Relaxed structures: P43212 SiO2(001) on F-43m BN(110)

1 cell of SiO2(001) on 6 of BN(110), with [010] along [001]; the film is strained by +1.9% and −4.0% in the plane and +0.8% along its normal. The learned potential PET-MAD placed the film on the substrate, for up to three pairs of terminations. DFT then relaxed up to 6 Å on each side of the interface, with the rest of the substrate held and the rest of the film rigid, and the same atoms of each slab alone.

The interface (66 B, 66 N, 54 O and 27 Si atoms), relaxed in r2SCAN+rVV10:
213
Lattice="0 7.2211 0 -7.6592 0 0 0 0 46.08" pbc="T T F"
N -6.383 2.765 6.782
N -3.83 2.765 6.782
N -1.277 2.765 6.782
N -6.383 6.375 6.782
N -3.83 6.375 6.782
N -1.277 6.375 6.782
B -5.107 3.421 7.001
B -2.554 3.421 7.001
B -0.001 3.421 7.001
B -5.107 7.031 7.001
B -2.554 7.031 7.001
B -0.001 7.031 7.001
N -5.106 0.923 8.023
N -2.553 0.923 8.023
N 0 0.923 8.023
B -6.383 1.801 8.005
B -3.83 1.801 8.005
B -1.277 1.801 8.005
N -5.106 4.534 8.023
N -2.553 4.534 8.023
N 0 4.534 8.023
B -6.383 5.412 8.005
B -3.83 5.412 8.005
B -1.277 5.412 8.005
N -6.383 2.706 9.33
N -3.83 2.706 9.33
N -1.277 2.706 9.33
B -5.106 3.607 9.346
B -2.553 3.607 9.346
B 0 3.607 9.346
N -6.383 6.317 9.33
N -3.83 6.317 9.33
N -1.277 6.317 9.33
B -5.106 7.217 9.346
B -2.553 7.217 9.346
B 0 7.217 9.346
N -5.106 0.903 10.598
N -2.553 0.903 10.598
N 0 0.903 10.598
B -6.383 1.805 10.598
B -3.83 1.805 10.598
B -1.276 1.805 10.598
N -5.106 4.513 10.598
N -2.553 4.513 10.598
N 0 4.513 10.598
B -6.383 5.416 10.598
B -3.83 5.416 10.598
B -1.276 5.416 10.598
B -5.106 0 11.875
B -2.553 0 11.875
B 0 0 11.875
N -6.383 2.708 11.875
N -3.83 2.708 11.875
N -1.276 2.708 11.875
B -5.106 3.611 11.875
B -2.553 3.611 11.875
B 0 3.611 11.875
N -6.383 6.319 11.875
N -3.83 6.319 11.875
N -1.276 6.319 11.875
N -5.106 0.903 13.151
N -2.553 0.903 13.151
N 0 0.903 13.151
B -6.383 1.805 13.151
B -3.83 1.805 13.151
B -1.276 1.805 13.151
N -5.106 4.513 13.151
N -2.553 4.513 13.151
N 0 4.513 13.151
B -6.383 5.416 13.151
B -3.83 5.416 13.151
B -1.276 5.416 13.151
B -5.106 0 14.428
B -2.553 0 14.428
B 0 0 14.428
N -6.383 2.708 14.428
N -3.83 2.708 14.428
N -1.276 2.708 14.428
B -5.106 3.611 14.428
B -2.553 3.611 14.428
B 0 3.611 14.428
N -6.383 6.319 14.428
N -3.83 6.319 14.428
N -1.276 6.319 14.428
N -5.106 0.903 15.704
N -2.553 0.903 15.704
N 0 0.903 15.704
B -6.383 1.805 15.704
B -3.83 1.805 15.704
B -1.276 1.805 15.704
N -5.106 4.513 15.704
N -2.553 4.513 15.704
N 0 4.513 15.704
B -6.383 5.416 15.704
B -3.83 5.416 15.704
B -1.276 5.416 15.704
B -5.106 0.012 16.987
N -6.384 2.703 16.965
N -3.826 2.71 16.972
N -1.273 2.699 17
B -7.641 3.602 16.962
B -5.11 3.617 16.977
B -2.564 3.6 16.955
N -6.385 6.325 16.976
N -3.829 6.324 16.996
N -1.277 6.306 16.964
B -2.551 7.213 16.995
B -0.004 7.202 16.962
N -5.1 0.943 18.249
B -1.291 1.713 18.218
N -5.11 4.542 18.248
N -2.547 0.895 18.287
N -0.008 0.902 18.311
B -6.385 1.813 18.292
B -3.823 1.785 18.258
N -7.654 4.51 18.256
N -2.564 4.514 18.262
B -6.357 5.44 18.293
B -3.854 5.435 18.308
B -1.266 5.394 18.279
B -7.636 3.469 19.323
B -2.587 3.485 19.3
B -7.642 6.957 19.349
B -5.082 0.08 19.519
N -3.847 2.747 19.494
N -6.416 2.761 19.487
B -5.161 3.617 19.461
N -1.222 6.243 19.482
N -6.332 6.378 19.532
N -3.862 6.317 19.58
N -1.304 2.871 19.705
B -2.45 7.077 19.657
O -2.224 0.621 20.825
O -4.93 0.786 20.795
O -5.019 4.163 20.814
Si -4.688 5.751 21.231
Si -1.619 2.003 21.296
Si -4.399 2.301 21.289
O -2.924 2.699 21.948
O -3.31 5.686 22.054
O -0.303 2.012 22.189
O -5.871 6.05 22.339
O -5.328 2.389 22.613
O -0.845 6.106 22.916
Si -6.792 2.514 23.229
Si -2.398 5.91 23.346
Si -7.023 5.628 23.392
O -7.108 4.037 23.594
O -2.928 7.202 24.141
O -2.594 4.624 24.275
O -6.796 1.635 24.563
O -6.704 6.266 24.847
O -3.116 2.265 25.167
Si -3.281 0.72 25.526
Si -6.359 0.452 25.57
Si -2.903 3.784 25.592
O -4.797 0.429 26.014
O -4.239 4.292 26.34
O -1.594 3.894 26.507
O -2.271 0.28 26.702
O -7.285 0.68 26.872
O -6.727 4.041 27.197
Si -0.955 0.161 27.628
Si -5.182 4.163 27.638
Si -0.583 4.32 27.682
O -0.772 5.859 28.049
O -4.741 2.874 28.49
O -4.977 5.46 28.552
O -1.15 0.965 28.991
O -0.909 3.551 29.055
O -4.597 0.566 29.495
Si -4.412 2.106 29.862
Si -1.353 2.262 29.905
Si -4.783 6.263 29.916
O -2.898 2.388 30.346
O -3.455 5.742 30.672
O -6.101 6.144 30.838
O -5.423 2.529 31.038
O -0.41 2.132 31.203
O -0.967 5.997 31.53
Si -6.741 2.652 31.96
Si -7.111 5.717 32.013
Si -2.513 5.872 31.97
O -6.923 4.177 32.378
O -2.957 7.161 32.819
O -2.716 4.575 32.885
O -6.548 1.85 33.325
O -6.784 6.484 33.387
O -3.094 2.247 33.829
Si -6.345 0.555 34.239
Si -3.278 0.703 34.19
Si -3.006 3.788 34.244
O -4.792 0.407 34.71
O -4.413 4.293 34.875
O -2.246 0.237 35.344
O -1.752 3.947 35.25
O -7.307 0.749 35.507
O -6.856 3.672 35.937
Si -5.291 4.017 36.219
Si -0.922 0.105 36.266
Si -0.637 4.283 36.36
O -0.475 5.841 36.599
O -4.511 2.8 36.952
O -5.357 5.407 37.068
O -1.096 1.021 37.608
Si -4.328 6.444 37.702
O -1.213 3.632 37.762
O -2.842 6.147 37.826
Si -1.876 2.268 38.141
O -5.085 0.537 38.15
Si -4.816 2.151 38.475
O -3.162 2.138 39.012
O -5.853 2.883 39.317

The strained slab of P43212 SiO2(001) alone (54 O and 27 Si atoms), relaxed in r2SCAN+rVV10:
81
Lattice="0 7.2211 0 -7.6592 0 0 0 0 32" pbc="T T F"
O -0.962 1.149 6.576
O -4.64 3.68 6.846
Si -1.237 1.998 7.791
Si -4.29 2.379 7.85
O -4.998 1.04 7.973
Si -4.937 4.801 7.975
O -6.281 5.654 8.142
O -2.685 2.561 8.229
O -3.617 5.641 8.272
O -0.113 2.486 8.851
O -1.077 6.154 8.882
O -5.151 3.5 9.135
Si -7.243 5.907 9.431
Si -2.567 5.908 9.451
Si -6.648 3.111 9.829
O -7.195 4.542 10.309
O -2.962 7.201 10.299
O -2.606 4.634 10.421
O -6.807 7.026 10.497
O -6.342 2.233 11.116
O -3.077 2.262 11.319
Si -6.296 0.737 11.71
Si -3.263 0.72 11.68
Si -2.879 3.784 11.736
O -4.773 0.421 12.158
O -4.215 4.284 12.485
O -1.57 3.887 12.652
O -2.247 0.272 12.847
O -7.261 0.672 13.017
O -6.703 4.033 13.341
Si -0.931 0.153 13.772
Si -5.158 4.155 13.783
Si -0.558 4.312 13.826
O -0.748 5.851 14.194
O -4.717 2.866 14.634
O -4.953 5.452 14.697
O -1.126 0.958 15.135
O -0.885 3.543 15.199
O -4.573 0.558 15.64
Si -4.388 2.098 16.007
Si -1.329 2.255 16.05
Si -4.759 6.255 16.061
O -2.874 2.38 16.491
O -3.431 5.734 16.817
O -6.077 6.136 16.983
O -5.399 2.521 17.183
O -0.386 2.125 17.348
O -0.943 5.989 17.675
Si -6.717 2.645 18.105
Si -2.489 5.864 18.114
Si -7.087 5.709 18.158
O -6.899 4.169 18.523
O -2.692 4.567 19.03
O -2.933 7.153 18.964
O -6.524 1.843 19.47
O -6.76 6.477 19.532
O -3.07 2.24 19.973
Si -3.254 0.695 20.335
Si -6.321 0.547 20.383
Si -2.982 3.78 20.389
O -4.768 0.4 20.855
O -4.389 4.285 21.02
O -1.728 3.939 21.395
O -2.222 0.229 21.488
O -7.283 0.741 21.652
O -6.832 3.664 22.082
Si -0.898 0.098 22.41
Si -5.267 4.009 22.363
Si -0.613 4.276 22.505
O -0.451 5.834 22.743
O -4.487 2.792 23.097
O -5.333 5.399 23.212
O -1.072 1.014 23.753
Si -4.304 6.436 23.846
O -1.189 3.624 23.907
O -2.818 6.139 23.971
O -5.061 0.53 24.295
Si -1.853 2.26 24.286
Si -4.792 2.143 24.62
O -3.138 2.131 25.157
O -5.829 2.875 25.462

The interface (66 B, 66 N, 54 O and 27 Si atoms), relaxed in r2SCAN+rVV10:
213
Lattice="0 7.2211 0 -7.6592 0 0 0 0 48" pbc="T T F"
N -6.383 2.765 7.345
N -3.83 2.765 7.345
N -1.277 2.765 7.345
N -6.383 6.375 7.345
N -3.83 6.375 7.345
N -1.277 6.375 7.345
B -5.107 3.421 7.564
B -2.554 3.421 7.564
B -0.001 3.421 7.564
B -5.107 7.031 7.564
B -2.554 7.031 7.564
B -0.001 7.031 7.564
N -5.106 0.923 8.586
N -2.553 0.923 8.586
N 0 0.923 8.586
B -6.383 1.801 8.568
B -3.83 1.801 8.568
B -1.277 1.801 8.568
N -5.106 4.534 8.586
N -2.553 4.534 8.586
N 0 4.534 8.586
B -6.383 5.412 8.568
B -3.83 5.412 8.568
B -1.277 5.412 8.568
N -6.383 2.706 9.893
N -3.83 2.706 9.893
N -1.277 2.706 9.893
B -5.106 3.607 9.909
B -2.553 3.607 9.909
B 0 3.607 9.909
N -6.383 6.317 9.893
N -3.83 6.317 9.893
N -1.277 6.317 9.893
B -5.106 7.217 9.909
B -2.553 7.217 9.909
B 0 7.217 9.909
N -5.106 0.903 11.161
N -2.553 0.903 11.161
N 0 0.903 11.161
B -6.383 1.805 11.161
B -3.83 1.805 11.161
B -1.276 1.805 11.161
N -5.106 4.513 11.161
N -2.553 4.513 11.161
N 0 4.513 11.161
B -6.383 5.416 11.161
B -3.83 5.416 11.161
B -1.276 5.416 11.161
B -5.106 0 12.438
B -2.553 0 12.438
B 0 0 12.438
N -6.383 2.708 12.438
N -3.83 2.708 12.438
N -1.276 2.708 12.438
B -5.106 3.611 12.438
B -2.553 3.611 12.438
B 0 3.611 12.438
N -6.383 6.319 12.438
N -3.83 6.319 12.438
N -1.276 6.319 12.438
N -5.106 0.903 13.714
N -2.553 0.903 13.714
N 0 0.903 13.714
B -6.383 1.805 13.714
B -3.83 1.805 13.714
B -1.276 1.805 13.714
N -5.106 4.513 13.714
N -2.553 4.513 13.714
N 0 4.513 13.714
B -6.383 5.416 13.714
B -3.83 5.416 13.714
B -1.276 5.416 13.714
B -5.106 0 14.991
B -2.553 0 14.991
B 0 0 14.991
N -6.383 2.708 14.991
N -3.83 2.708 14.991
N -1.276 2.708 14.991
B -5.106 3.611 14.991
B -2.553 3.611 14.991
B 0 3.611 14.991
N -6.383 6.319 14.991
N -3.83 6.319 14.991
N -1.276 6.319 14.991
N -5.106 0.903 16.268
N -2.553 0.903 16.268
N 0 0.903 16.268
B -6.383 1.805 16.268
B -3.83 1.805 16.268
B -1.276 1.805 16.268
N -5.106 4.513 16.268
N -2.553 4.513 16.268
N 0 4.513 16.268
B -6.383 5.416 16.268
B -3.83 5.416 16.268
B -1.276 5.416 16.268
B -0.007 0.005 17.541
N -6.377 2.713 17.543
N -3.828 2.697 17.548
N -1.279 2.716 17.535
B -5.098 3.592 17.515
B -0.017 3.62 17.55
N -6.38 6.31 17.534
N -3.835 6.306 17.535
N -1.279 6.326 17.534
B -5.108 7.196 17.515
B -2.55 7.213 17.526
B -2.541 3.618 17.565
N -7.654 0.946 18.812
N -5.125 0.896 18.827
N -2.546 0.924 18.836
B -6.402 1.79 18.809
B -3.824 1.752 18.82
N -5.105 4.495 18.845
N -0.004 4.528 18.821
B -6.41 5.385 18.825
B -1.274 1.865 18.88
N -2.553 4.537 18.868
B -3.808 5.397 18.871
B -1.268 5.437 18.872
B -5.114 3.408 19.833
B -5.081 7.007 19.843
B -2.53 7.044 19.876
B -7.642 0.021 20.021
N -6.385 6.313 20.041
N -6.385 2.726 20.117
N -3.855 2.663 20.066
N -1.278 2.754 20.084
B -2.528 3.59 20.146
B -0.062 3.64 20.119
N -3.823 6.387 20.072
N -1.252 6.414 20.078
O -7.517 4.342 21.349
O -7.29 0.597 21.387
O -2.891 4.081 21.516
Si -6.639 2.058 21.811
Si -7.056 5.832 21.824
Si -3.601 2.649 21.877
O -5.101 2.234 22.37
O -5.584 5.785 22.513
O -2.557 1.833 22.789
O -0.488 6.096 23.032
O -7.544 2.413 23.08
O -3.151 6.072 23.533
Si -1.358 2.452 23.745
Si -4.716 5.887 23.871
Si -1.675 5.567 23.987
O -1.707 3.961 24.154
O -4.956 4.548 24.736
O -5.272 7.143 24.693
O -1.313 1.559 25.063
O -1.392 6.176 25.47
O -5.409 2.232 25.695
Si -0.994 0.384 26.112
Si -5.587 0.69 26.064
Si -5.205 3.755 26.11
O -7.096 0.403 26.541
O -6.538 4.266 26.868
O -3.893 3.869 27.035
O -4.57 0.254 27.23
O -1.925 0.655 27.4
O -1.367 4.015 27.724
Si -3.254 0.136 28.155
Si -7.481 4.138 28.166
Si -2.882 4.294 28.209
O -3.071 5.834 28.577
O -7.04 2.849 29.017
O -7.276 5.435 29.079
O -3.449 0.94 29.518
O -3.208 3.526 29.582
O -6.896 0.54 30.023
Si -6.711 2.08 30.39
Si -3.652 2.237 30.433
Si -7.082 6.238 30.444
O -5.197 2.362 30.874
O -5.755 5.717 31.2
O -0.741 6.118 31.366
O -0.063 2.504 31.566
O -2.709 2.107 31.731
O -3.266 5.971 32.058
Si -1.381 2.627 32.487
Si -1.751 5.692 32.541
Si -4.812 5.846 32.497
O -1.563 4.152 32.906
O -5.256 7.136 33.347
O -5.015 4.55 33.413
O -1.188 1.825 33.852
O -1.424 6.459 33.915
O -5.393 2.222 34.356
Si -5.635 0.664 34.691
Si -1.027 0.539 34.773
Si -5.006 3.736 34.807
O -7.142 0.433 35.249
O -3.558 3.795 35.578
O -4.628 7.137 35.704
O -6.18 4.323 35.762
O -2.052 0.729 36.015
O -1.009 3.915 36.519
Si -3.357 0.033 36.662
Si -2.588 4.23 36.83
Si -7.126 4.02 37.04
O -2.891 5.803 37.158
O -6.454 2.679 37.733
O -4.053 1.097 37.752
O -7.083 5.27 38.064
O -2.966 3.454 38.174
Si -5.53 1.643 38.561
O -6.379 0.338 38.868
Si -3.068 2.044 38.975
O -1.848 1.192 39.313
Si -7.238 6.278 39.311
O -4.566 2.222 39.721
O -0.143 5.945 40.667

The strained slab of P43212 SiO2(001) alone (54 O and 27 Si atoms), relaxed in r2SCAN+rVV10:
81
Lattice="0 7.2211 0 -7.6592 0 0 0 0 33.6" pbc="T T F"
O -7.23 0.994 7.011
O -6.998 5.312 6.964
Si -6.889 6.653 7.699
Si -7.094 2.164 8.052
O -5.431 0.004 8.291
O -5.769 2.78 8.629
O -4.31 5.002 8.669
O -0.784 2.505 8.767
O -0.215 6.729 9.059
Si -4.419 6.517 9.307
O -2.842 6.902 9.27
Si -4.614 3.635 9.418
O -3.311 2.681 9.65
Si -1.5 6.168 9.839
Si -1.742 2.958 10.008
O -1.576 4.555 10.04
O -5.139 4.272 10.806
O -5.046 6.907 10.795
O -1.231 2.084 11.299
O -1.426 6.634 11.372
O -5.389 2.093 11.808
Si -5.542 0.525 12.091
Si -0.968 0.703 12.185
Si -5.226 3.617 12.261
O -7.082 0.401 12.63
O -6.525 4.264 12.956
O -3.879 3.867 13.123
O -4.556 0.252 13.318
O -1.911 0.653 13.488
O -1.354 4.013 13.813
Si -3.24 0.134 14.243
Si -7.468 4.136 14.254
Si -2.868 4.292 14.298
O -3.057 5.832 14.665
O -7.027 2.847 15.106
O -7.262 5.433 15.168
O -3.435 0.938 15.607
O -3.194 3.524 15.671
O -6.883 0.538 16.111
Si -6.698 2.079 16.478
Si -3.638 2.235 16.521
Si -7.069 6.236 16.532
O -5.183 2.36 16.962
O -5.741 5.715 17.288
O -0.727 6.116 17.454
O -0.049 2.502 17.654
O -2.696 2.105 17.819
O -3.253 5.969 18.146
Si -1.367 2.625 18.576
Si -1.737 5.69 18.63
Si -4.798 5.844 18.586
O -1.55 4.149 18.994
O -5.243 7.134 19.435
O -5.001 4.548 19.501
O -1.174 1.823 19.941
O -1.41 6.457 20.003
O -5.379 2.22 20.445
Si -5.622 0.662 20.779
Si -1.014 0.537 20.861
Si -4.992 3.733 20.896
O -7.128 0.431 21.337
O -3.545 3.792 21.666
O -6.166 4.321 21.85
O -4.614 7.135 21.792
O -2.038 0.727 22.103
O -0.996 3.913 22.608
Si -3.343 0.031 22.75
Si -2.574 4.228 22.919
Si -7.112 4.018 23.129
O -2.877 5.801 23.246
O -4.039 1.095 23.841
O -6.44 2.677 23.821
O -7.069 5.268 24.152
O -2.952 3.452 24.263
Si -5.517 1.641 24.649
O -6.365 0.336 24.956
Si -3.054 2.042 25.063
O -1.835 1.19 25.402
Si -7.225 6.276 25.399
O -4.553 2.22 25.809
O -0.13 5.943 26.755
